Relaxed surfaces of Mo7Mg3O24 (R3)

Miller indices refer to the conventional cell with roughly a = 9.4 Å, c = 23.6 Å. A slab's termination, or an adsorbate's site, needn't be the most stable one. Unless it was free, the lattice is the bulk crystal's, which may come from another functional.

A (10-17) slab (9 Mg, 21 Mo and 72 O atoms), relaxed in r2SCAN+U with the first 78 atoms held:
102
Lattice="9.4152 0 0 -4.7076 20.6655 0 0 0 28.0411" pbc="T T F"
O 0.504 16.286 9.116
O 3.018 0.195 9.164
O 7.771 3.176 9.209
O -4.121 19.384 9.152
Mo 1.315 0.254 9.483
Mg 4.708 17.471 9.547
O 5.771 1.193 9.587
O 1.08 4.076 9.591
Mo 0 14.497 9.598
Mo -1.329 11.055 9.669
O 6.389 11.128 9.994
O -0.538 12.741 9.989
O 4.163 15.527 10.073
Mo 6.778 2.363 10.377
O -0.576 9.856 10.669
O 4.065 12.785 10.697
O 1.537 14.334 10.665
O -3.063 17.28 10.817
O -0.999 15.192 11.028
Mg 4.708 10.888 11.148
Mo 3.385 14.334 11.059
O 5.806 3.539 11.196
Mg 0 7.911 11.205
O 3.608 18.149 11.186
O 1.011 0.712 11.275
Mo 1.322 4.459 11.266
O 7.9 1.515 11.615
O 3.023 4.474 11.592
O 0.626 6.006 11.628
O 5.272 8.962 11.663
Mo -2.056 16.453 11.958
O 0.504 3.127 12.299
O 5.294 6.225 12.335
O -1.69 7.701 12.347
O 3.064 10.683 12.393
Mg 4.708 4.312 12.73
Mo 6.022 7.761 12.666
O 3.626 14.721 12.731
O -1.039 17.611 12.743
Mo 0 1.338 12.782
O 1.063 8.7 12.77
O 5.787 11.583 12.774
Mo 3.378 18.561 12.852
O -3.05 15.638 13.121
O 1.682 18.635 13.178
O 4.17 20.248 13.172
O 4.163 2.368 13.257
Mo 2.07 9.869 13.561
O 1.537 1.175 13.848
O 4.132 17.363 13.852
O -0.642 20.292 13.88
O 6.352 4.121 14
Mo 3.385 1.175 14.242
O 8.416 2.033 14.212
Mg 0 18.394 14.331
O 3.608 4.991 14.369
O 1.098 11.046 14.379
Mo 6.03 11.966 14.45
Mg 4.708 15.418 14.389
O 5.719 8.218 14.458
O 3.193 9.022 14.799
O -1.684 11.98 14.776
O 5.334 13.512 14.811
O 0.564 16.468 14.846
Mo 7.359 3.294 15.141
O 5.211 10.634 15.482
O 0.586 13.732 15.518
O 3.018 15.208 15.53
Mo 1.315 15.267 15.85
O 3.626 1.562 15.915
O 8.376 4.452 15.927
Mg 0 11.819 15.913
Mo 3.378 5.403 16.035
Mo 4.708 8.845 15.965
O 6.365 2.479 16.304
O 1.682 5.476 16.361
O 4.17 7.089 16.356
O -0.545 9.875 16.44
O -2.802 15.23 5.743
O 1.285 16.693 6.353
Mo -2.768 15.012 7.423
O 5.642 13.701 7.846
Mo 1.414 17.403 7.875
O 0.67 19.019 7.87
O -1.077 10.647 8.046
O -0.902 14.441 8.052
O -3.337 16.468 8.242
O 3.085 17.488 8.324
O 0.596 1.364 8.438
Mg 0.067 20.636 8.612
Mg -0.09 5.715 16.937
O 6.255 8.762 16.944
O 4.122 4.284 17.055
O 3.613 9.506 17.326
O 1.378 11.523 17.397
O 1.059 15.699 17.494
O -1.029 7.11 17.742
Mo -1.298 8.887 17.685
Mo 2.066 10.164 18.258
O 0.818 8.915 18.401
O -1.686 9.702 19.109
O 2.54 10.658 19.798

A (10-17) slab (9 Mg, 21 Mo and 72 O atoms), relaxed in r2SCAN+U with the first 25 atoms held:
102
Lattice="9.4152 0 0 -4.7076 20.6655 0 0 0 28.0411" pbc="T T F"
O -2.802 15.23 5.743
O 1.285 16.693 6.353
Mo -2.768 15.012 7.423
O 5.642 13.701 7.846
Mo 1.414 17.403 7.875
O 0.67 19.019 7.87
O -1.077 10.647 8.046
O -0.902 14.441 8.052
O -3.337 16.468 8.242
O 3.085 17.488 8.324
O 0.596 1.364 8.438
Mg 0.067 20.636 8.611
O 0.504 16.286 9.115
O 3.018 0.195 9.163
O 7.771 3.176 9.209
O -4.121 19.384 9.152
Mo 1.315 0.254 9.483
Mg 4.708 17.471 9.546
O 5.771 1.193 9.587
O 1.08 4.076 9.591
Mo 0 14.497 9.598
Mo -1.329 11.055 9.668
O 6.389 11.128 9.994
O -0.538 12.741 9.989
O 4.163 15.527 10.073
O 1.745 14.001 9.842
Mo 6.789 2.434 10.367
O -0.559 9.781 10.635
O 4.333 12.78 10.716
Mo 3.376 14.209 10.828
O -3.054 17.302 10.902
O -0.955 15.168 11.005
O 3.525 18.248 11.08
O 5.817 3.627 11.184
Mo 1.259 4.592 11.187
O 1.005 0.816 11.25
O 0.586 6.234 11.354
Mg 4.974 10.984 11.413
O 5.168 8.978 11.504
O 7.887 1.574 11.617
O 2.941 4.534 11.631
Mg -0.053 8.099 11.634
Mo -2.12 16.371 12.004
O 0.429 3.249 12.286
O 5.172 6.287 12.411
O 7.605 7.751 12.416
O 3.271 10.902 12.517
O 3.159 14.654 12.49
Mo 5.868 7.847 12.638
Mo 0.023 1.473 12.734
Mg 4.66 4.285 12.762
O 1.269 8.852 12.844
Mo 3.418 18.639 12.77
O 6.162 11.57 12.892
O -3.225 15.487 12.993
O -1.16 17.461 12.952
O 4.185 20.277 13.093
O 1.728 18.679 13.23
O 4.197 2.314 13.34
O 4.259 17.38 13.634
Mo 2.152 10.149 13.65
O 1.535 1.217 13.783
O 6.339 4.109 14.008
Mg 4.264 15.372 14.075
O 8.433 2.055 14.209
O 1.015 11.338 14.247
O 5.518 8.47 14.331
Mg 0.053 18.431 14.255
Mo 3.334 1.224 14.399
O -0.709 20.239 14.401
O 3.639 5.047 14.452
Mo 6.053 12.178 14.53
O 5.046 13.597 14.598
O 3.068 9.465 15.021
O -1.766 12.558 15.067
Mo 7.25 3.174 15.154
O 2.94 15.565 15.437
O 0.402 17.029 15.481
O 5.314 10.847 15.563
Mg 0.099 12.197 15.81
O 0.472 14.094 15.887
O 3.256 1.87 15.955
O 6.22 2.162 16.026
Mo 3.512 5.55 16.108
Mo 4.905 9.025 16.092
O 8.2 4.254 16.216
Mo 1.319 15.639 16.185
O 4.165 7.319 16.303
O 1.812 5.472 16.653
O -0.801 10.508 16.675
Mg -0.073 5.653 16.761
O 6.423 8.81 16.858
O 4.51 4.579 17.06
O -0.688 7.406 17.084
O 1.725 11.694 17.078
O 3.917 9.701 17.559
Mo -0.864 9.084 17.706
O 1.489 15.872 17.856
Mo 2.326 10.493 18.158
O 0.977 9.26 18.316
O -1.703 9.29 19.154
O 2.61 11.208 19.648

A (10-17) slab with H added as an adsorbate (1 H, 9 Mg, 21 Mo and 72 O atoms, net moment 1 μB), relaxed in r2SCAN+U with the first 25 atoms held:
103
Lattice="9.4152 0 0 -4.7076 20.6655 0 0 0 28.0411" pbc="T T F"
O -2.802 15.23 5.743
O 1.285 16.693 6.353
Mo -2.768 15.012 7.423
O 5.642 13.701 7.846
Mo 1.414 17.403 7.875
O 0.67 19.019 7.87
O -1.077 10.647 8.046
O -0.902 14.441 8.052
O -3.337 16.468 8.242
O 3.085 17.488 8.324
O 0.596 1.364 8.438
Mg 0.067 20.636 8.611
O 0.504 16.286 9.115
O 3.018 0.195 9.163
O 7.771 3.176 9.209
O -4.121 19.384 9.152
Mo 1.315 0.254 9.483
Mg 4.708 17.471 9.546
O 5.771 1.193 9.587
O 1.08 4.076 9.591
Mo 0 14.497 9.598
Mo -1.329 11.055 9.668
O 6.389 11.128 9.994
O -0.538 12.741 9.989
O 4.163 15.527 10.073
O 1.765 13.954 9.97
Mo 6.788 2.43 10.362
O -0.571 9.764 10.655
O 4.341 12.791 10.754
Mo 3.371 14.221 10.845
O -3.098 17.323 10.966
O -1.031 15.209 11.072
O 3.547 18.265 11.13
O 5.819 3.618 11.199
Mo 1.253 4.603 11.183
O 1.01 0.831 11.265
O 0.573 6.241 11.347
Mg 4.991 11.026 11.369
O 7.89 1.564 11.614
O 2.935 4.551 11.642
Mg -0.063 8.113 11.601
O 5.211 9.008 11.581
Mo -2.133 16.358 12.014
O 0.416 3.268 12.284
O 5.181 6.304 12.415
O 7.627 7.743 12.487
O 3.261 10.858 12.474
O 3.143 14.684 12.525
Mo 0.025 1.484 12.719
Mo 5.892 7.85 12.683
Mg 4.656 4.3 12.754
Mo 3.431 18.66 12.807
O 1.272 8.816 12.863
O 6.086 11.617 12.963
O -3.223 15.44 13.04
O -1.158 17.421 13.02
O 4.212 20.29 13.126
O 1.733 18.742 13.253
O 4.17 2.362 13.389
Mo 2.154 10.137 13.616
O 4.222 17.396 13.721
O 1.528 1.257 13.806
O 6.324 4.132 14.022
Mg 4.332 15.371 13.958
O 8.41 2.069 14.199
O 1.015 11.342 14.208
Mg 0.02 18.508 14.154
Mo 3.307 1.273 14.445
O 5.52 8.443 14.41
O 3.634 5.099 14.465
O -0.737 20.282 14.454
Mo 6.024 12.213 14.593
O 4.98 13.599 14.721
O 3.097 9.501 15.008
Mo 7.2 3.136 15.145
O -1.768 12.655 15.104
H -0.614 14.288 15.443
O 2.903 15.501 15.386
O 0.493 17.109 15.483
O 5.36 10.854 15.623
Mg 0.037 12.008 15.773
O 0.258 14.116 15.839
O 6.14 2.087 15.941
O 3.192 1.924 15.999
Mo 3.459 5.562 16.125
Mo 4.857 9.019 16.106
Mo 1.347 15.713 16.137
O 8.129 4.161 16.283
O 4.072 7.347 16.361
O 1.75 5.452 16.639
O -0.897 10.405 16.591
Mg -0.138 5.567 16.783
O 6.349 8.786 16.949
O 4.46 4.597 17.079
O 1.595 11.724 17.078
O -0.812 7.296 17.165
O 3.839 9.763 17.552
Mo -0.986 9.007 17.674
O 1.581 15.92 17.791
Mo 2.212 10.466 18.114
O 0.919 9.184 18.159
O -1.668 9.307 19.189
O 2.418 11.103 19.653

A (10-17) slab with H added as an adsorbate (1 H, 9 Mg, 21 Mo and 72 O atoms, net moment 1 μB), relaxed in r2SCAN+U with the first 25 atoms held:
103
Lattice="9.4152 0 0 -4.7076 20.6655 0 0 0 28.0411" pbc="T T F"
O -2.802 15.23 5.743
O 1.285 16.693 6.353
Mo -2.768 15.012 7.423
O 5.642 13.701 7.846
Mo 1.414 17.403 7.875
O 0.67 19.019 7.87
O -1.077 10.647 8.046
O -0.902 14.441 8.052
O -3.337 16.468 8.242
O 3.085 17.488 8.324
O 0.596 1.364 8.438
Mg 0.067 20.636 8.611
O 0.504 16.286 9.115
O 3.018 0.195 9.163
O 7.771 3.176 9.209
O -4.121 19.384 9.152
Mo 1.315 0.254 9.483
Mg 4.708 17.471 9.546
O 5.771 1.193 9.587
O 1.08 4.076 9.591
Mo 0 14.497 9.598
Mo -1.329 11.055 9.668
O 6.389 11.128 9.994
O -0.538 12.741 9.989
O 4.163 15.527 10.073
O 1.745 13.999 9.843
Mo 6.783 2.436 10.363
O -0.559 9.779 10.633
O 4.329 12.783 10.724
Mo 3.372 14.214 10.83
O -3.058 17.279 10.897
O -0.955 15.16 11.01
O 3.561 18.258 11.103
O 5.796 3.643 11.162
Mo 1.259 4.586 11.186
O 1.078 0.788 11.259
O 0.588 6.229 11.356
Mg 4.974 10.996 11.411
O 5.179 8.996 11.502
O 7.836 1.569 11.615
O 2.945 4.533 11.625
Mg -0.05 8.091 11.619
Mo -2.126 16.357 12.001
O 0.443 3.249 12.311
O 5.17 6.31 12.392
O 7.61 7.761 12.423
O 3.277 10.897 12.533
O 3.152 14.663 12.491
Mo 5.873 7.862 12.634
Mo 0.003 1.481 12.705
Mg 4.679 4.311 12.697
O 1.263 8.857 12.837
Mo 3.454 18.657 12.788
O 6.161 11.577 12.899
O -1.16 17.455 12.938
O -3.23 15.477 12.997
O 4.234 20.285 13.131
O 1.757 18.707 13.231
O 4.199 2.252 13.311
Mo 2.147 10.144 13.654
O 4.274 17.386 13.656
O 1.633 1.222 13.935
O 6.311 4.091 13.969
Mg 4.265 15.38 14.072
Mg 0.079 18.402 14.199
O 8.382 2.064 14.286
O 5.512 8.473 14.333
O 1.013 11.334 14.255
O -0.713 20.236 14.302
Mo 3.349 1.204 14.377
O 3.628 5.033 14.416
Mo 6.041 12.181 14.537
O 5.032 13.598 14.604
O 3.056 9.442 15.025
Mo 7.205 3.16 15.139
O -1.781 12.565 15.082
O 2.941 15.565 15.442
O 0.408 17.038 15.465
O 5.29 10.846 15.562
Mg 0.093 12.204 15.813
O 0.47 14.102 15.888
O 6.116 2.184 16.035
O 3.428 1.864 16.092
Mo 3.468 5.561 16.063
Mo 4.894 9.026 16.085
O 8.131 4.279 16.192
Mo 1.318 15.647 16.181
O 4.182 7.292 16.301
H 4.301 2.165 16.433
O 1.75 5.539 16.541
Mg -0.139 5.688 16.665
O -0.821 10.532 16.689
O 6.407 8.83 16.864
O 4.359 4.514 17.049
O -0.732 7.429 17.057
O 1.717 11.689 17.081
O 3.896 9.68 17.558
Mo -0.889 9.097 17.707
O 1.481 15.89 17.851
Mo 2.31 10.48 18.157
O 0.958 9.252 18.308
O -1.719 9.294 19.163
O 2.597 11.188 19.651

A (10-17) slab with H added as an adsorbate (1 H, 9 Mg, 21 Mo and 72 O atoms, net moment 1 μB), relaxed in r2SCAN+U with the first 25 atoms held:
103
Lattice="9.4152 0 0 -4.7076 20.6655 0 0 0 28.0411" pbc="T T F"
O 2.54 10.658 5.743
O -1.686 9.702 6.432
O 0.818 8.915 7.14
Mo 2.066 10.164 7.283
O -1.029 7.11 7.8
Mo -1.298 8.887 7.856
O 1.059 15.699 8.047
O 1.378 11.523 8.144
O 3.613 9.506 8.215
O 4.122 4.284 8.486
Mg -0.09 5.715 8.605
O 6.255 8.762 8.597
O -0.545 9.875 9.101
O 6.365 2.479 9.237
O 1.682 5.476 9.18
O 4.17 7.089 9.185
Mo 3.378 5.403 9.506
O 3.626 1.562 9.627
O 8.376 4.452 9.615
Mo 4.708 8.845 9.576
Mg 0 11.819 9.628
Mo 1.315 15.267 9.692
O 0.586 13.732 10.023
O 3.018 15.208 10.011
O 5.211 10.634 10.059
O -1.82 12.228 10.292
Mo 7.352 3.217 10.393
O 0.541 16.552 10.738
O 3.164 9.082 10.827
O 5.094 13.412 10.944
Mo 6.04 11.965 11.007
Mo 3.454 1.016 11.209
O 3.618 4.913 11.163
O 5.629 8.165 11.164
O 1.048 11.018 11.244
O 8.39 1.923 11.253
O -0.637 20.023 11.31
Mg 4.359 15.256 11.38
Mg 0.131 18.223 11.541
O 6.36 4.017 11.584
O 1.615 1.115 11.741
O 4.115 17.222 11.855
O -3.08 15.559 12.046
Mo 2.15 9.956 12.059
O 4.275 2.124 12.283
O 4.236 20.077 12.397
O 1.728 18.655 12.583
Mo 0.045 1.263 12.704
Mg 4.695 4.129 12.724
O 6.209 11.408 12.662
Mo 3.448 18.487 12.85
Mo 5.869 7.678 12.921
O -1.215 17.569 12.871
O 1.252 8.751 12.972
O 3.212 10.884 13.105
O 3.499 14.587 13.108
O 0.475 3.241 13.241
O 5.214 6.114 13.207
O 7.587 7.696 13.303
Mo -2.134 16.184 13.351
O 7.894 1.523 13.859
O 2.924 4.461 13.857
O 5.001 8.842 13.892
Mg -0.06 7.861 14.11
O -0.992 14.799 14.096
Mg 5.003 10.846 14.154
O 1.019 0.671 14.336
O 5.741 3.46 14.34
O 0.578 5.982 14.328
Mo 1.29 4.368 14.355
O 3.693 18.048 14.517
O -3.193 16.675 14.606
Mo 3.466 14.028 14.749
O 4.491 12.637 14.914
Mo 6.989 2.531 15.104
O -0.383 9.397 15.325
O 1.693 13.563 15.291
O 6.453 10.651 15.534
O -0.614 12.484 15.469
Mo -0.02 14.252 15.532
O 4.063 15.3 15.733
O 0.848 15.951 15.691
O 8.122 3.61 15.816
Mo -1.292 10.753 16.01
Mo 1.317 0.154 16.065
O 1.417 3.672 16.06
Mg 4.828 17.277 16.131
O 6.222 1.429 16.28
O -3.816 19.136 16.273
O 0.775 18.942 16.368
Mg 4.901 0.085 16.478
O 3.05 0.401 16.456
H 0.586 3.385 16.491
Mo 1.357 17.348 16.902
O 0.319 1.111 17.059
O -0.815 14.535 17.089
O 3.064 17.386 17.209
O -3.288 16.413 17.415
O -1.192 10.667 17.687
O 5.886 13.598 17.675
Mo -2.556 14.943 18.061
O 0.568 16.95 18.339
O -2.374 15.038 19.741

A (10-17) slab with H added as an adsorbate (1 H, 9 Mg, 21 Mo and 72 O atoms, net moment 1 μB), relaxed in r2SCAN+U with the first 25 atoms held:
103
Lattice="9.4152 0 0 -4.7076 20.6655 0 0 0 28.0411" pbc="T T F"
O 2.54 10.658 5.743
O -1.686 9.702 6.432
O 0.818 8.915 7.14
Mo 2.066 10.164 7.283
O -1.029 7.11 7.8
Mo -1.298 8.887 7.856
O 1.059 15.699 8.047
O 1.378 11.523 8.144
O 3.613 9.506 8.215
O 4.122 4.284 8.486
Mg -0.09 5.715 8.605
O 6.255 8.762 8.597
O -0.545 9.875 9.101
O 6.365 2.479 9.237
O 1.682 5.476 9.18
O 4.17 7.089 9.185
Mo 3.378 5.403 9.506
O 3.626 1.562 9.627
O 8.376 4.452 9.615
Mo 4.708 8.845 9.576
Mg 0 11.819 9.628
Mo 1.315 15.267 9.692
O 0.586 13.732 10.023
O 3.018 15.208 10.011
O 5.211 10.634 10.059
O -1.824 12.235 10.28
Mo 7.343 3.219 10.402
O 0.532 16.541 10.744
O 3.164 9.09 10.822
O 5.095 13.425 10.942
Mo 6.037 11.974 11.001
Mo 3.441 0.988 11.192
O 3.606 4.909 11.164
O 5.624 8.16 11.163
O 1.064 11.054 11.224
O 8.329 1.896 11.288
O -0.624 20.011 11.281
Mg 4.367 15.289 11.371
Mg 0.123 18.208 11.535
O 1.554 0.999 11.617
O 6.331 4.008 11.586
O 4.13 17.286 11.839
Mo 2.167 9.998 12.044
O -3.065 15.588 11.986
O 4.215 2.098 12.298
O 1.709 18.669 12.558
O 4.206 20.123 12.629
Mo 0.125 1.327 12.681
Mg 4.665 4.124 12.738
O 6.218 11.423 12.657
Mo 5.859 7.684 12.923
O -1.231 17.592 12.876
Mo 3.419 18.492 12.882
O 0.474 3.238 13.047
O 1.259 8.825 12.976
O 3.238 10.937 13.074
O 3.543 14.622 13.118
O 5.234 6.108 13.22
O 7.572 7.739 13.31
Mo -2.145 16.189 13.319
O 3.006 4.36 13.931
O 4.97 8.849 13.879
O 7.944 1.619 14.04
Mg -0.045 7.873 14.07
Mg 5.007 10.853 14.143
O -0.996 14.803 14.055
Mo 1.299 4.385 14.24
O 0.63 6.033 14.151
O 1.097 0.863 14.338
O 5.789 3.43 14.364
O 3.575 17.937 14.525
O -3.234 16.639 14.562
Mo 3.467 14.03 14.748
O 4.496 12.642 14.921
Mo 6.915 2.451 15.209
O 1.683 13.555 15.238
O -0.375 9.383 15.326
O -0.616 12.47 15.426
O 6.456 10.638 15.519
Mo -0.035 14.238 15.491
O 0.849 15.928 15.686
O 1.004 3.762 15.824
O 4.037 15.281 15.774
Mo 1.186 0.182 16.044
Mo -1.287 10.742 15.994
Mg 4.786 17.259 16.102
O -3.866 19.134 16.053
O 5.994 1.283 16.16
H -0.51 3.595 16.276
O 7.894 3.565 16.265
O 0.642 18.872 16.452
Mg -0.031 20.64 16.558
O 2.859 0.425 16.66
Mo 1.329 17.299 16.93
O 0.011 0.976 16.981
O -0.857 14.524 17.033
O 3.037 17.412 17.218
O -3.283 16.466 17.381
O -1.185 10.681 17.673
O 5.844 13.668 17.747
Mo -2.556 15 18.051
O 0.581 16.82 18.365
O -2.318 15.148 19.719

A (10-17) slab with H added as an adsorbate (1 H, 9 Mg, 21 Mo and 72 O atoms, net moment 1 μB), relaxed in r2SCAN+U with the first 25 atoms held:
103
Lattice="9.4152 0 0 -4.7076 20.6655 0 0 0 28.0411" pbc="T T F"
O 2.54 10.658 5.743
O -1.686 9.702 6.432
O 0.818 8.915 7.14
Mo 2.066 10.164 7.283
O -1.029 7.11 7.8
Mo -1.298 8.887 7.856
O 1.059 15.699 8.047
O 1.378 11.523 8.144
O 3.613 9.506 8.215
O 4.122 4.284 8.486
Mg -0.09 5.715 8.605
O 6.255 8.762 8.597
O -0.545 9.875 9.101
O 6.365 2.479 9.237
O 1.682 5.476 9.18
O 4.17 7.089 9.185
Mo 3.378 5.403 9.506
O 3.626 1.562 9.627
O 8.376 4.452 9.615
Mo 4.708 8.845 9.576
Mg 0 11.819 9.628
Mo 1.315 15.267 9.692
O 0.586 13.732 10.023
O 3.018 15.208 10.011
O 5.211 10.634 10.059
O -1.822 12.229 10.284
Mo 7.343 3.224 10.391
O 0.53 16.544 10.738
O 3.167 9.086 10.823
O 5.097 13.415 10.943
Mo 6.041 11.967 11.006
Mo 3.439 1.002 11.203
O 3.616 4.921 11.164
O 5.63 8.163 11.158
O 1.067 11.051 11.224
O 8.381 1.903 11.323
O -0.612 20.02 11.302
Mg 4.373 15.277 11.365
Mg 0.124 18.227 11.518
O 1.607 0.987 11.61
O 6.34 4.006 11.569
O 4.143 17.249 11.823
Mo 2.168 9.994 12.046
O -3.05 15.575 11.978
O 4.233 2.121 12.308
O 1.743 18.671 12.509
O 4.264 20.084 12.553
Mo 0.087 1.323 12.68
Mg 4.649 4.111 12.742
O 6.219 11.413 12.662
Mo 3.447 18.48 12.847
Mo 5.867 7.683 12.918
O -1.209 17.574 12.877
O 0.606 3.231 13.014
O 1.261 8.82 12.976
O 3.24 10.931 13.077
O 3.544 14.595 13.112
O 5.256 6.101 13.196
O 7.581 7.743 13.302
Mo -2.134 16.178 13.313
O 4.971 8.838 13.88
O 7.908 1.653 14.026
O 3.05 4.418 13.977
O 0.624 6.024 14.136
Mg -0.041 7.867 14.072
Mg 5.008 10.843 14.148
O -0.993 14.786 14.056
Mo 1.333 4.391 14.23
O 1.013 0.835 14.299
O 5.789 3.485 14.379
O 3.603 17.955 14.502
O -3.225 16.635 14.555
Mo 3.467 14.017 14.745
O 4.494 12.63 14.929
Mo 6.902 2.482 15.212
O 1.682 13.551 15.243
O -0.372 9.374 15.331
O -0.615 12.461 15.438
O 6.458 10.627 15.525
Mo -0.036 14.229 15.494
O 0.843 15.925 15.681
O 1.017 3.727 15.799
O 4.037 15.277 15.761
Mo 1.173 0.181 16.035
Mo -1.286 10.731 16.001
Mg 4.783 17.248 16.077
O -3.855 19.136 16.056
O 5.981 1.306 16.159
H -0.488 3.585 16.262
O 7.915 3.56 16.273
O 0.632 18.877 16.421
Mg -0.035 20.647 16.508
O 2.85 0.446 16.605
Mo 1.321 17.307 16.909
O 0.022 0.958 17.007
O -0.863 14.525 17.034
O 3.031 17.423 17.188
O -3.287 16.473 17.369
O -1.185 10.666 17.68
O 5.836 13.678 17.757
Mo -2.561 15.011 18.048
O 0.58 16.842 18.352
O -2.318 15.171 19.714

A (10-17) slab with H added as an adsorbate (1 H, 9 Mg, 21 Mo and 72 O atoms, net moment 1 μB), relaxed in r2SCAN+U with the first 25 atoms held:
103
Lattice="9.4152 0 0 -4.7076 20.6655 0 0 0 28.0411" pbc="T T F"
O -2.802 15.23 5.743
O 1.285 16.693 6.353
Mo -2.768 15.012 7.423
O 5.642 13.701 7.846
Mo 1.414 17.403 7.875
O 0.67 19.019 7.87
O -1.077 10.647 8.046
O -0.902 14.441 8.052
O -3.337 16.468 8.242
O 3.085 17.488 8.324
O 0.596 1.364 8.438
Mg 0.067 20.636 8.611
O 0.504 16.286 9.115
O 3.018 0.195 9.163
O 7.771 3.176 9.209
O -4.121 19.384 9.152
Mo 1.315 0.254 9.483
Mg 4.708 17.471 9.546
O 5.771 1.193 9.587
O 1.08 4.076 9.591
Mo 0 14.497 9.598
Mo -1.329 11.055 9.668
O 6.389 11.128 9.994
O -0.538 12.741 9.989
O 4.163 15.527 10.073
O 1.766 13.958 9.983
Mo 6.786 2.432 10.363
O -0.573 9.763 10.656
O 4.332 12.804 10.803
Mo 3.364 14.237 10.865
O -3.086 17.333 10.945
O -1.032 15.207 11.065
O 5.815 3.621 11.193
Mo 1.258 4.606 11.182
O 3.552 18.253 11.15
O 1.002 0.83 11.264
O 0.583 6.245 11.346
Mg 5.007 11.036 11.385
O 7.888 1.576 11.625
O 2.939 4.547 11.644
Mg -0.058 8.119 11.61
O 5.246 9.01 11.565
Mo -2.139 16.357 11.999
O 0.423 3.27 12.289
O 5.183 6.311 12.424
O 7.64 7.732 12.508
O 3.292 10.828 12.502
O 3.123 14.731 12.535
Mo 0.027 1.49 12.721
Mo 5.903 7.855 12.685
Mg 4.661 4.303 12.76
Mo 3.441 18.655 12.826
O 1.269 8.821 12.88
O 6.11 11.656 12.958
O -3.249 15.434 12.993
O -1.171 17.416 13.017
O 4.2 20.296 13.131
O 1.747 18.704 13.295
O 4.188 2.345 13.395
Mo 2.159 10.135 13.636
O 4.262 17.411 13.744
O 1.538 1.245 13.798
Mg 4.35 15.385 13.948
O 6.338 4.128 14.011
O 8.43 2.075 14.214
O 1.033 11.364 14.197
Mg 0.015 18.468 14.155
Mo 3.317 1.247 14.436
O 5.517 8.477 14.396
O -0.726 20.253 14.445
O 3.66 5.103 14.477
Mo 6.03 12.248 14.591
O 4.988 13.641 14.733
O 3.077 9.492 15.044
Mo 7.237 3.171 15.149
O -1.779 12.655 15.127
O 2.913 15.552 15.405
O 0.47 17.026 15.485
O 5.326 10.885 15.602
Mg 0.062 12.136 15.724
O 0.516 14.148 15.835
O 3.215 1.882 15.997
O 6.195 2.148 16
Mo 3.487 5.59 16.131
Mo 4.874 9.057 16.1
Mo 1.344 15.646 16.127
O 8.172 4.238 16.241
O 4.132 7.363 16.369
O 1.773 5.515 16.633
O -0.848 10.504 16.606
Mg -0.113 5.659 16.738
O 6.384 8.856 16.926
O 4.453 4.609 17.103
O -0.776 7.386 17.128
O 1.636 11.762 17.051
O 3.86 9.777 17.563
Mo -0.975 9.091 17.657
O 1.514 15.905 17.967
Mo 2.237 10.513 18.102
O 0.933 9.25 18.176
H 1.842 15.234 18.575
O -1.653 9.378 19.177
O 2.452 11.191 19.629

A (10-17) slab with H added as an adsorbate (1 H, 9 Mg, 21 Mo and 72 O atoms, net moment 1 μB), relaxed in r2SCAN+U with the first 25 atoms held:
103
Lattice="9.4152 0 0 -4.7076 20.6655 0 0 0 28.0411" pbc="T T F"
O 2.54 10.658 5.743
O -1.686 9.702 6.432
O 0.818 8.915 7.14
Mo 2.066 10.164 7.283
O -1.029 7.11 7.8
Mo -1.298 8.887 7.856
O 1.059 15.699 8.047
O 1.378 11.523 8.144
O 3.613 9.506 8.215
O 4.122 4.284 8.486
Mg -0.09 5.715 8.605
O 6.255 8.762 8.597
O -0.545 9.875 9.101
O 6.365 2.479 9.237
O 1.682 5.476 9.18
O 4.17 7.089 9.185
Mo 3.378 5.403 9.506
O 3.626 1.562 9.627
O 8.376 4.452 9.615
Mo 4.708 8.845 9.576
Mg 0 11.819 9.628
Mo 1.315 15.267 9.692
O 0.586 13.732 10.023
O 3.018 15.208 10.011
O 5.211 10.634 10.059
O -1.806 12.205 10.285
Mo 7.36 3.212 10.388
O 0.527 16.545 10.747
O 3.186 9.085 10.846
O 5.137 13.452 10.812
Mo 6.037 11.985 10.977
O 5.655 8.16 11.145
Mo 3.431 1.012 11.205
O 3.646 4.908 11.15
O 1.075 11.022 11.241
O 8.475 1.941 11.28
Mg 4.431 15.285 11.285
O -0.662 20.016 11.3
Mg 0.118 18.229 11.528
O 6.37 3.981 11.587
O 1.588 1.119 11.735
O -3.014 15.652 11.843
O 4.143 17.272 11.759
Mo 2.177 9.979 12.079
O 4.271 2.107 12.269
O 4.273 20.136 12.413
O 1.756 18.685 12.497
O 6.169 11.517 12.662
Mo 0.047 1.334 12.758
Mg 4.664 4.138 12.757
Mo 3.473 18.516 12.775
Mo 5.915 7.683 12.903
O -1.238 17.626 12.886
O 1.28 8.794 13.011
O 3.694 14.531 13.019
O 3.244 10.929 13.109
O 5.277 6.111 13.194
Mo -2.115 16.171 13.222
O 0.468 3.052 13.333
O 7.634 7.719 13.268
O 7.838 1.437 13.814
O 2.917 4.462 13.771
O -0.922 14.77 13.828
O 5.044 8.856 13.864
Mg -0.028 7.858 14.16
Mg 5.034 10.852 14.17
O 0.944 0.642 14.329
O 5.684 3.388 14.332
Mo 1.325 4.386 14.446
O 0.58 6.006 14.415
O 3.714 18.038 14.427
O -3.212 16.475 14.511
Mo 3.468 13.988 14.65
O 4.518 12.622 15.046
O 1.703 13.518 14.976
Mo 6.914 2.432 15.093
Mo -0.039 14.232 15.309
O -0.391 9.356 15.383
O -0.581 12.396 15.408
O 6.456 10.677 15.561
O 3.955 15.266 15.688
O 8.033 3.489 15.808
O 0.898 15.881 15.763
O 1.511 3.82 16.022
Mo -1.269 10.755 16.03
Mg 4.776 17.182 16.012
Mo -3.395 20.658 16.043
O -3.656 18.929 16.103
O 6.161 1.31 16.266
O 3.013 0.332 16.465
O 0.666 18.808 16.52
H 5.358 12.965 16.611
Mg 0.157 20.635 16.557
O -1.016 14.515 16.913
Mo 1.367 17.235 16.991
O 0.257 0.729 17.133
O 3.1 17.386 17.146
O -3.405 16.158 17.357
O 5.767 13.218 17.469
O -1.153 10.746 17.713
Mo -2.617 14.699 17.851
O 0.738 16.789 18.493
O -2.351 14.738 19.502
